Relaxed crystal structures

Cr3O4(OH)2 (Cm), relaxed in r2SCAN+U:
{"group": "Cm", "cell": {"a": 14.58, "b": 2.965, "c": 4.392, "beta": 86.74}, "sites": [["Cr", "2a", 0.5955, 0, 0.961], ["Cr", "2a", 0.915, 0, -0.0314], ["Cr", "2a", 0.2617, 0, 0.4879], ["O", "2a", 0.0319, 0, 0.2001], ["O", "2a", 0.4817, 0, 0.7592], ["O", "2a", 0.1506, 0, 0.7384], ["O", "2a", 0.3603, 0, 0.1987], ["O", "2a", 0.7077, 0, 0.2304], ["O", "2a", 0.8091, 0, 0.7128], ["H", "2a", 0.0258, 0, 0.4219], ["H", "2a", 0.7494, 0, 0.041]]}
